Relaxed surfaces of K4Mo3W3O20 (P21/m)

Miller indices refer to the conventional cell with roughly a = 12.8 Å, b = 7.6 Å, c = 9.0 Å, beta = 90.2°. A slab's termination, or an adsorbate's site, needn't be the most stable one. Unless it was free, the lattice is the bulk crystal's, which may come from another functional.

A (120) slab (24 K, 18 Mo, 120 O and 18 W atoms), relaxed in r2SCAN+rVV10+U with the first 67 atoms held:
180
Lattice="9.025 0 0 -0.0461 26.6382 0 0 0 26.4327" pbc="T T F"
O 1.165 13.967 11.248
O 1.188 0.607 11.384
O 5.665 1.184 11.435
O 1.128 7.6 11.409
K 0.666 20.773 11.366
O 5.636 20.87 11.394
K 5.208 7.768 11.459
O 5.642 14.478 11.52
O 7.529 3.156 11.743
W 5.835 2.835 11.934
O 3.598 3.079 11.942
Mo 1.378 9.218 11.889
O 3.073 9.478 11.966
O 8.167 9.731 12.041
W 5.812 16.134 12.001
K 4.124 22.927 12.004
O 7.781 23.062 12.044
O 3.575 16.343 12.127
O 7.506 16.299 12.337
O 1.45 18.28 12.278
O 5.381 18.236 12.487
O 1.175 11.516 12.57
K 4.832 11.652 12.61
W 3.144 18.445 12.613
O 0.788 24.848 12.574
O 5.883 25.101 12.648
O 5.404 4.862 12.672
W 3.167 5.106 12.68
Mo 7.578 25.361 12.726
O 1.473 4.784 12.872
O 3.314 20.101 13.094
K 3.794 0.173 13.155
O 7.874 0.34 13.205
O 3.337 6.757 13.179
O 7.814 7.333 13.23
O 3.32 13.709 13.22
K 8.29 13.806 13.248
O 7.791 20.612 13.366
O 5.991 9.317 13.576
O 0.875 9.186 13.747
W 3.067 15.339 13.703
K 0.309 2.451 13.831
Mo 7.665 8.963 13.75
O 1.354 15.576 13.773
O 5.298 15.832 13.849
Mo 7.642 22.262 13.818
O 5.715 2.569 13.866
O 0.852 22.448 13.942
O 2.965 24.358 14.086
O 5.968 22.464 14.157
O 8.081 24.374 14.301
O 3.681 4.352 14.394
O 3.264 17.615 14.378
K 8.67 17.733 14.413
Mo 1.29 24.56 14.425
O 7.625 4.608 14.47
W 5.912 4.845 14.54
O 8.104 10.997 14.496
Mo 1.313 11.22 14.493
O 2.988 10.867 14.667
O 1.142 26.21 14.877
K 0.689 6.378 14.995
O 5.659 6.475 15.024
O 1.165 12.851 15.013
O 1.105 19.844 15.038
O 5.665 0.083 15.149
K 5.185 20.011 15.088
O 0.924 22.931 7.074
O 5.785 2.937 7.195
O 7.104 17.479 7.46
O 4.013 17.958 7.566
O 4.908 5.861 7.891
O 5.185 15.559 7.87
K 5.299 21.973 7.973
O 1.796 6.244 8.155
W 5.641 17.168 8.28
O 3.133 23.902 8.293
W 5.67 4.174 8.375
Mo 1.404 23.842 8.42
O 3.038 20.728 8.486
O 8.134 24.165 8.522
O 3.482 4.026 8.577
O 7.719 10.894 8.646
O 7.31 4.593 8.742
K 4.174 10.428 8.772
W 3.307 6.167 8.94
W 3.223 19.057 8.89
O 0.591 12.553 9.036
O 5.813 12.71 8.977
O 1.629 18.399 8.978
O 1.17 25.727 8.991
O 7.833 14.542 9.107
O 5.451 19.217 9.089
O 3.709 7.821 9.312
Mo 7.508 12.861 9.31
K 4.792 25.919 9.366
O 3.285 1.39 9.58
K 8.399 1.583 9.63
O 7.758 21.687 9.596
O 7.671 8.183 9.673
K 3.761 14.361 9.666
Mo 7.594 23.356 10.003
O 5.869 23.626 9.973
W 3.033 3.01 10.098
O 5.313 3.465 10.119
Mo 7.66 9.832 10.128
O 1.011 23.275 10.119
O 1.318 3.264 10.169
O 5.794 16.945 10.2
O 0.789 10.201 10.345
K 0.154 16.618 10.307
O 2.956 12.062 10.405
O 6.004 10.096 10.616
O 3.238 5.423 10.712
Mo 1.265 12.328 10.691
O 3.638 18.84 10.725
K 8.738 5.533 10.776
O 7.66 19 10.914
W 5.95 19.246 10.934
O 8.121 25.373 10.876
Mo 1.283 25.624 10.869
O 7.855 12.345 10.987
O 2.953 25.223 11.111
O 5.652 13.324 15.051
O 7.456 15.38 15.273
O 3.385 1.749 15.437
W 5.778 14.978 15.541
O 3.634 15.306 15.549
Mo 1.408 21.454 15.506
O 3.099 21.727 15.522
K 4.207 8.503 15.649
W 5.767 1.727 15.726
O 7.782 8.594 15.705
O 8.122 21.879 15.713
O 1.491 4.003 15.819
O 7.472 1.962 16.036
O 5.317 3.851 16.087
O 1.241 23.784 16.229
K 4.62 24.1 16.151
W 3.166 4.228 16.302
O 0.8 10.576 16.311
O 5.866 10.719 16.264
Mo 7.559 11.027 16.342
O 5.479 17.414 16.274
W 3.152 17.363 16.419
O 1.421 17.056 16.461
K 8.266 26.277 16.713
O 3.192 5.882 16.789
O 3.254 19.047 16.84
K 3.878 12.281 16.874
O 7.786 12.635 16.862
K 0.287 14.79 17.034
W 3.021 1.204 17.131
O 8.186 6.224 17.158
O 0.922 21.477 17.341
O 3.273 26.133 17.302
O 1.294 1.34 17.409
O 5.096 1.485 17.406
O 5.704 14.923 17.431
O 6.09 22.268 17.421
Mo 7.811 7.881 17.474
Mo 7.685 21.655 17.528
K 8.719 3.587 17.666
O 2.814 9.543 17.683
O 3.204 3.151 17.8
O 7.996 10.016 17.858
O 3.697 16.544 17.925
O 7.532 19.997 17.925
W 5.911 16.816 17.986
O 7.665 16.787 17.993
Mo 1.164 9.869 18.05
Mo 1.105 23.532 18.141
O 6.312 7.848 18.241
K 0.774 18.761 18.391
O 0.435 8.168 18.473
O 0.667 25.117 18.588
O 8.466 22.77 18.824
O 2.551 23.199 18.939
O 1.218 11.066 19.248
O 5.537 17.714 19.399

A (121) slab (32 K, 24 Mo, 160 O and 24 W atoms), relaxed in r2SCAN+rVV10+U with the first 122 atoms held:
240
Lattice="15.6505 0 0 -5.2152 16.5595 0 0 0 31.3388" pbc="T T F"
O 3.903 13.274 12.29
O 6.532 13.668 12.316
W 6.079 4.853 12.516
O -1.314 5.088 12.471
O 8.631 8.954 12.497
K 11.454 9.037 12.454
W 11.297 13.101 12.454
O 10.88 4.515 12.601
K 3.281 8.535 12.712
O 5.905 8.528 12.716
O 0.448 12.835 12.68
K 0.242 0.038 12.824
O 8.085 3.999 12.807
O 10.524 11.616 12.908
O -2.347 12.367 12.979
Mo 0.196 3.595 13.084
W 7.439 7.838 13.071
Mo 5.414 11.907 13.147
O 7.988 15.965 13.149
O 5.156 15.681 13.295
O 14.642 2.406 13.394
O 1.678 2.806 13.449
O -0.283 7.144 13.427
K 2.103 15.523 13.376
O 5.307 3.619 13.459
O 12.407 6.846 13.58
O 6.896 11.151 13.575
O 9.262 6.474 13.771
O 4.209 10.963 13.933
O -1.351 14.438 13.934
Mo 7.229 14.596 13.853
O 6.569 5.955 14.038
O 1.008 9.43 14.039
Mo 13.639 5.797 14.119
O -4.045 13.919 14.201
O -1.678 9.242 14.397
O 8.461 13.547 14.392
O 5.126 0.214 14.513
O 8.755 1.027 14.523
O 5.5 13.249 14.545
O 11.441 1.428 14.578
K 3.114 4.87 14.596
O 0.062 4.712 14.677
O 12.88 4.428 14.823
Mo -0.196 8.486 14.826
Mo 10.237 0.239 14.888
W -2.221 12.555 14.902
O 7.565 8.025 14.994
K 10.19 3.796 15.148
O 10.344 8.777 15.064
O -2.868 16.393 15.165
O 4.77 7.558 15.293
O -0.687 11.865 15.257
K 1.937 11.858 15.26
O 9.988 15.878 15.371
W 9.572 7.292 15.518
O -3.413 11.439 15.475
K 9.414 11.356 15.518
O 6.532 15.305 15.501
W -0.861 15.54 15.457
O -1.314 6.725 15.656
O 1.314 7.119 15.683
K 6.237 2.488 15.821
W 6.079 6.552 15.82
O 3.903 15.098 15.837
O 3.413 2.405 15.863
W -4.354 14.863 15.882
O 10.88 6.286 16.046
O 0.448 14.525 15.968
O 0.687 1.979 16.082
K 13.713 1.986 16.079
K 5.46 10.048 16.19
O -2.347 14.01 16.174
O 5.307 5.066 16.275
O 8.085 5.818 16.345
W 2.221 1.288 16.437
Mo 0.196 5.358 16.513
O 2.77 9.416 16.515
Mo 5.414 13.605 16.45
K 12.536 8.974 16.743
O -0.062 9.132 16.662
O 10.15 0.595 16.793
O 4.209 12.416 16.76
O 6.896 12.817 16.816
O 10.524 13.629 16.826
O 7.19 0.297 16.947
O 1.678 4.602 16.942
O -1.171 16.485 17.138
Mo 2.012 8.046 17.219
O -1.008 4.413 17.3
O 9.082 7.889 17.3
O 11.441 2.881 17.406
O -3.864 15.965 17.405
Mo 3.206 15.807 17.486
O 6.388 7.369 17.567
O 8.755 2.693 17.764
O 3.243 6.997 17.758
O 0.283 6.699 17.912
O 10.344 10.224 17.879
O -1.678 11.037 17.89
O 1.008 11.438 17.945
O 5.28 14.722 18.044
K 8.332 14.88 17.963
Mo 10.237 1.937 18.192
O 2.448 14.438 18.19
W 8.212 6.006 18.268
Mo -0.196 10.249 18.255
O 2.347 1.476 18.36
O 5.126 2.228 18.43
O 7.565 9.844 18.532
K -0.242 13.806 18.515
O 9.745 5.315 18.623
K 12.37 5.309 18.627
O 15.203 1.009 18.659
O 4.77 9.329 18.738
O 7.02 4.89 18.842
W 9.572 8.99 18.823
W 4.354 0.742 18.885
K 4.196 4.806 18.885
O 1.314 8.756 18.868
O 9.118 0.176 19.023
O 11.747 0.569 19.049
O 0.154 13.753 7.702
O 6.152 3.969 7.818
K 2.916 1.014 8.069
O -2.703 12.939 8.301
O 0.469 1.99 8.366
O -0.417 11.07 8.351
W -0.877 12.705 8.608
O 7.051 11.885 8.936
O 3.987 11.653 8.971
O 5.202 1.666 9.145
O 5.82 9.396 9.068
W 6.328 3.008 9.232
O -4.626 15.044 9.221
O -1.836 15.222 9.234
O 8.04 2.401 9.395
K 1.249 15.833 9.421
K 5.599 6.796 9.549
Mo 5.643 11.056 9.464
W -3.205 14.223 9.741
O 2.414 3.573 9.812
O 2.978 6.26 9.906
O 0.138 5.785 10.011
K 8.455 15.056 9.951
Mo 0.388 1.827 10.079
O 1.898 13.397 10.125
O 4.901 13.704 10.099
Mo 1.845 5.096 10.442
O 14.612 0.92 10.52
O -0.987 12.916 10.464
O 9.074 4.413 10.58
O 1.76 0.916 10.661
O 6.114 4.153 10.675
Mo 3.265 12.527 10.654
O -3.923 12.59 10.668
O 6.196 16.098 10.688
O -1.735 7.802 11.079
O 3.473 15.801 11.105
O 0.176 3.376 11.161
O 10.401 6.846 11.175
O 0.935 8.011 11.325
O 2.677 11.02 11.264
O 5.501 11.21 11.296
W 8.423 2.728 11.411
K 8.437 11.476 11.435
Mo 5.008 15.06 11.37
Mo -0.365 6.897 11.508
K 0.002 10.454 11.479
O -2.856 14.567 11.63
O 6.971 1.748 11.669
O -0.087 15.347 11.728
O 7.538 6.396 11.791
O 9.801 1.816 11.853
K 12.4 1.925 11.998
W 9.625 5.549 11.995
O 9.968 14.142 12.002
O 4.739 5.884 12.111
K 4.105 1.378 12.165
O 1.631 5.251 12.235
W -0.865 13.857 12.174
O -1.631 8.592 19.103
O 10.911 7.96 19.228
K 11.545 12.465 19.174
W -4.351 16.547 19.164
W 6.025 8.294 19.344
K 3.25 11.919 19.34
O 0.468 16.261 19.337
O 8.113 7.448 19.548
O 5.849 12.027 19.485
O 10.523 15.056 19.611
O 8.679 12.096 19.67
O -2.359 15.836 19.709
Mo 0.365 6.947 19.831
K 7.213 2.367 19.903
K -0.002 3.39 19.859
W 7.227 11.115 19.928
O 10.149 2.633 20.043
O -0.935 5.833 20.013
Mo 5.427 15.343 19.969
O 12.974 2.823 20.075
O 5.249 6.997 20.164
O -0.176 10.468 20.178
O 6.962 14.603 20.233
O 1.735 6.042 20.26
O 3.923 1.254 20.671
Mo 12.385 1.317 20.684
O 9.536 9.691 20.664
O -1.76 12.928 20.678
O 4.24 14.305 20.65
O 6.577 9.43 20.759
O 1.038 12.923 20.819
O 0.987 0.928 20.875
Mo -1.845 8.747 20.897
O 10.75 0.139 21.24
O 13.753 0.446 21.213
O -0.138 8.058 21.328
Mo -0.388 12.017 21.26
O 12.673 7.583 21.433
K 1.98 15.347 21.388
O -2.414 10.27 21.527
W -2.01 16.18 21.598
K 10.051 7.048 21.79
Mo 10.008 2.788 21.875
O 7.61 11.443 21.944
K 9.186 14.57 21.918
W 9.322 10.836 22.107
O -3.379 15.181 22.105
O -0.589 15.359 22.118
O 10.448 12.178 22.194
O 9.83 4.448 22.271
O 8.6 1.959 22.403
O 11.664 2.19 22.367
W 0.877 1.139 22.731
O 2.703 0.904 23.038
O 0.417 2.774 22.987
O -0.469 11.854 22.973
K -2.916 12.829 23.27
O 9.499 9.875 23.521
O 15.496 0.09 23.637

A (21-1) slab (24 K, 18 Mo, 120 O and 18 W atoms), relaxed in r2SCAN+rVV10+U with the first 76 atoms held:
180
Lattice="11.7797 0 0 2.0316 17.2421 0 0 0 29.763" pbc="T T F"
O 6.845 0.139 12.076
O 10.033 14.394 12.226
O 7.067 14.155 12.341
K 5.935 8.975 12.5
Mo 10.394 3.387 12.552
O 5.809 11.748 12.632
O 10.992 11.719 12.574
O 12.207 9.239 12.694
O 3.137 9.391 12.835
O 8.519 11.9 12.773
Mo 8.3 0.51 12.915
O 9.733 9.42 12.893
K 3.011 12.164 12.967
O 1.879 6.984 13.127
O 10.692 6.745 13.241
O 4.817 6.715 13.285
O 11.849 3.758 13.392
W 6.93 12.809 13.424
O 7.779 6.593 13.54
W 10.227 13.244 13.489
O 3.326 4.424 13.675
O 9.048 4.125 13.756
O 9.97 1.667 13.874
O 4.802 1.776 13.88
O 6.161 4.284 13.857
O 7.491 1.868 14.04
K 7.256 16.316 14.008
W 11.408 10.243 14.152
K 13.14 16.07 14.224
O 10.423 16.567 14.156
Mo 4.625 5.357 14.299
K 1.979 1.986 14.361
O 11.54 13.801 14.471
O 4.577 16.149 14.539
O 12.882 11.021 14.632
O 8.684 13.568 14.612
Mo 7.916 5.372 14.74
O 5.784 13.635 14.772
Mo 5.913 2.422 15.023
O 10.077 11.401 14.991
O 2.978 14.016 15.131
O 11.283 8.887 15.224
O 7.177 11.468 15.151
O 4.321 11.235 15.292
K 11.85 5.809 15.402
Mo 9.204 2.437 15.464
K 2.72 8.966 15.539
O 5.438 8.469 15.607
W 4.453 14.793 15.611
O 6.338 5.926 15.723
K 8.605 8.721 15.755
O 7.668 3.511 15.906
O 9.027 6.019 15.883
O 3.859 6.127 15.889
O 4.781 3.67 16.007
O 10.503 3.37 16.088
O 6.05 1.201 16.223
W 5.633 11.792 16.274
W 8.93 12.227 16.339
O 1.98 4.036 16.371
O 3.137 1.049 16.522
O 9.012 1.08 16.478
O 0.17 0.81 16.636
Mo 5.528 7.284 16.848
K 12.849 12.873 16.796
O 6.127 15.616 16.87
O 12.724 15.645 16.928
O 7.342 13.136 16.99
O 10.051 13.288 17.131
O 3.653 15.797 17.069
Mo 3.435 4.407 17.211
O 4.868 13.318 17.189
K 9.926 16.061 17.263
O 8.794 10.881 17.422
O 5.827 10.642 17.537
O 6.984 7.655 17.687
O 4.027 16.008 6.976
O 3.132 10.537 7.873
O 4.041 13.413 7.88
O 11.748 10.343 8.248
O 4.15 7.563 8.251
O 10.533 7.884 8.292
O 1.594 8.085 8.394
Mo 3.935 15.053 8.367
K 8.008 8.305 8.89
O 9.57 2.841 9
W 11.779 8.807 9.047
W 3.132 9.233 8.968
O 1.004 2.646 9.131
O 8.167 0.539 9.46
K 12.32 12.528 9.478
O 2.436 15.116 9.488
O 2.036 0.06 9.638
O 11.023 0.359 9.64
O 5.333 15.14 9.611
O 4.346 4.928 9.655
O 11.534 15.125 9.65
W 4.508 6.649 9.791
K 5.55 12.179 9.94
Mo 9.48 1.498 10.021
O 4.569 9.499 9.987
O 9.644 12.212 10.18
K 8.844 15.424 10.163
Mo 0.998 1.437 10.317
O 6.14 6.968 10.333
O 1.867 9.66 10.329
O 10.58 9.631 10.526
O 7.832 10.248 10.749
Mo 12.749 15.757 10.676
O 3.121 7.259 10.833
O 12.031 7.582 10.841
O 9.128 7.299 11.038
K 4.68 1.883 11.211
K 7.665 4.995 11.237
Mo 4.389 15.924 11.228
K 1.484 4.834 11.282
W 9.365 10.905 11.282
O 11.16 2.08 11.37
O 10.266 4.626 11.376
O 2.04 2.105 11.556
O 8.686 2.241 11.62
O 2.79 16.717 11.722
O 12.995 14.501 11.832
O 11.676 16.971 11.759
O 4.203 14.34 11.903
W 10.468 7.887 11.965
O 5.675 16.762 11.994
W 1.986 8.344 12.061
W 2.095 16.693 17.702
O 10.185 8.274 17.769
W 5.393 17.149 17.798
O 2.866 10.535 17.931
O 11.657 10.697 17.86
O 4.184 8.066 18.004
O 1.291 8.319 18.041
O 5.143 5.554 18.142
O 11.789 5.689 18.207
O 3.563 3.168 18.386
O 2.669 5.714 18.393
K 6.164 2.799 18.526
K 0.566 2.96 18.481
Mo 11.472 9.112 18.535
W 6.496 14.132 18.481
K 9.149 5.911 18.552
O 4.701 0.495 18.725
O 1.798 0.212 18.922
O 10.708 0.535 18.93
O 8.029 14.789 19.014
Mo 3.112 9.279 19.087
O 5.28 15.405 19.237
O 7.689 0.827 19.43
Mo 1.052 6.357 19.446
O 2.214 15.377 19.434
K 7.016 9.612 19.6
O 6.217 12.825 19.583
Mo 4.349 6.296 19.742
K 10.311 12.857 19.823
O 11.291 15.537 19.776
W 9.321 1.146 19.972
O 9.483 2.866 20.108
O 2.806 7.435 20.123
O 11.793 7.735 20.124
O 4.327 9.912 20.113
O 10.527 9.896 20.152
O 5.662 7.256 20.303
O 1.645 9.92 20.275
K 3.54 12.508 20.285
O 1.046 5.149 20.632
W 4.082 16.23 20.716
O 4.259 4.954 20.763
W 12.729 15.803 20.795
K 7.853 16.731 20.873
Mo 11.925 9.984 21.396
O 2.487 16.951 21.369
O 9.678 0.231 21.512
O 4.113 14.694 21.515
O 5.327 17.152 21.471
O 11.819 11.623 21.883
O 12.728 14.5 21.89
O 11.834 9.028 22.787
